Relaxed structures: R32 Ni3Se2(01-12) on Pnma PbBi2S4(001)

2 cells of Ni3Se2(01-12) on 1 of PbBi2S4(001), with [01-1-1] along [010]; the film is strained by −1.4% and −2.6% in the plane and +2.0% along its normal. The learned potential PET-MAD placed the film on the substrate, for up to three pairs of terminations. DFT then relaxed up to 6 Å on each side of the interface, with the rest of the substrate held and the rest of the film rigid, and the same atoms of each slab alone.

The interface (16 Bi, 24 Ni, 8 Pb, 32 S and 16 Se atoms), relaxed in r2SCAN+rVV10:
96
Lattice="4.0817 0 0 0 11.7526 0 0 0 56" pbc="T T F"
S 1.02 11.451 7.566
S 3.063 3.12 7.818
Pb 1.024 8.902 8.77
Bi 3.062 0.795 8.966
Bi 1.026 4.331 9.327
S 3.059 6.433 9.279
S 3.061 9.724 10.526
S 1.018 1.959 10.898
Bi 3.064 6.978 11.938
S 1.022 5.214 12.042
Bi 1.02 10.943 12.357
Pb 3.061 2.912 12.904
S 1.02 8.674 13.597
S 3.061 0.205 13.789
S 3.061 6.081 14.855
S 1.02 2.798 15.047
Pb 3.061 8.789 15.74
Bi 1.02 5.085 16.374
Bi 3.061 1.201 16.538
S 1.02 11.126 16.626
S 1.02 7.811 17.774
S 3.061 3.942 18.133
S 3.061 0.627 19.281
Bi 1.02 10.552 19.369
Bi 3.061 6.668 19.534
Pb 1.02 2.964 20.167
S 3.061 8.954 20.86
S 1.02 5.671 21.052
S 1.02 11.547 22.119
S 3.061 3.078 22.31
Pb 1.02 8.84 23.003
Bi 3.061 0.791 23.637
Bi 1.02 4.675 23.801
S 3.061 6.503 23.889
S 3.061 9.818 25.037
S 1.02 1.934 25.396
S 1.02 5.25 26.544
Bi 3.061 7.077 26.633
Bi 1.02 10.961 26.797
Pb 3.061 2.912 27.43
S 1.02 8.674 28.123
S 3.061 0.205 28.315
S 3.061 6.081 29.381
S 1.02 2.798 29.573
Pb 3.061 8.789 30.266
Bi 3.07 1.297 30.918
Bi 1.017 5.236 30.962
S 1.018 11.259 31.297
S 0.994 7.556 32.23
S 3.081 4.544 32.86
S 3.041 9.619 33.336
S 3.076 1.354 33.77
Bi 0.987 11.149 34
Bi 3.049 7.253 34.341
Pb 1.042 3.265 34.409
S 0.941 7.915 36.27
Se 3.242 4.868 36.44
Se 3.077 10.976 36.573
Ni 1.039 9.986 37.113
Ni 1.209 4.179 37.154
Ni 0.251 6.391 37.845
Ni 0.112 0.374 38.101
Ni 3.225 4.095 38.62
Ni 3.135 9.892 38.643
Se 3.086 1.889 39.32
Se 3.112 7.698 39.315
Se 1.169 4.806 39.47
Se 1.142 10.633 39.508
Ni 1.096 1.115 40.19
Ni 1.089 7.004 40.173
Ni 0.067 3.314 40.882
Ni 0.031 9.17 40.895
Ni 3.131 1.134 41.626
Ni 3.121 7 41.622
Se 3.055 4.794 42.347
Se 3.055 10.671 42.347
Se 1.091 1.856 42.454
Se 1.091 7.733 42.454
Ni 1.029 4.066 43.177
Ni 1.029 9.942 43.177
Ni 4.076 0.376 43.912
Ni 4.076 6.253 43.912
Ni 3.073 4.054 44.632
Ni 3.073 9.93 44.632
Se 2.92 1.841 45.317
Se 2.92 7.718 45.317
Se 1.065 4.8 45.485
Se 1.065 10.677 45.485
Ni 0.874 1.077 46.186
Ni 0.874 6.954 46.186
Ni 0.029 3.309 46.767
Ni 0.029 9.186 46.767
Ni 2.834 1.411 47.584
Ni 2.834 7.288 47.584
Se 0.796 1.925 48.455
Se 0.796 7.801 48.455

The strained slab of R32 Ni3Se2(01-12) alone (24 Ni and 16 Se atoms), relaxed in r2SCAN+rVV10:
40
Lattice="4.0817 0 0 0 11.7526 0 0 0 25.6" pbc="T T F"
Se 3.291 4.916 6.795
Se 3.291 10.792 6.795
Ni 1.25 4.33 7.62
Ni 1.25 10.206 7.62
Ni 0.046 0.393 8.443
Ni 0.046 6.27 8.443
Ni 3.235 4.057 9.026
Ni 3.235 9.934 9.026
Se 3.064 1.88 9.706
Se 3.064 7.756 9.706
Se 1.198 4.772 9.904
Se 1.198 10.649 9.904
Ni 1.065 1.12 10.572
Ni 1.065 6.997 10.572
Ni 0.06 3.305 11.288
Ni 0.06 9.182 11.288
Ni 3.116 1.134 12.015
Ni 3.116 7.011 12.015
Se 3.053 4.8 12.746
Se 3.053 10.676 12.746
Se 1.089 1.862 12.853
Se 1.089 7.738 12.853
Ni 1.027 4.071 13.576
Ni 1.027 9.948 13.576
Ni 4.074 0.382 14.311
Ni 4.074 6.258 14.311
Ni 3.071 4.06 15.031
Ni 3.071 9.936 15.031
Se 2.918 1.847 15.716
Se 2.918 7.723 15.716
Se 1.063 4.806 15.884
Se 1.063 10.682 15.884
Ni 0.872 1.083 16.585
Ni 0.872 6.959 16.585
Ni 0.027 3.315 17.166
Ni 0.027 9.191 17.166
Ni 2.832 1.417 17.983
Ni 2.832 7.293 17.983
Se 0.794 1.931 18.854
Se 0.794 7.807 18.854
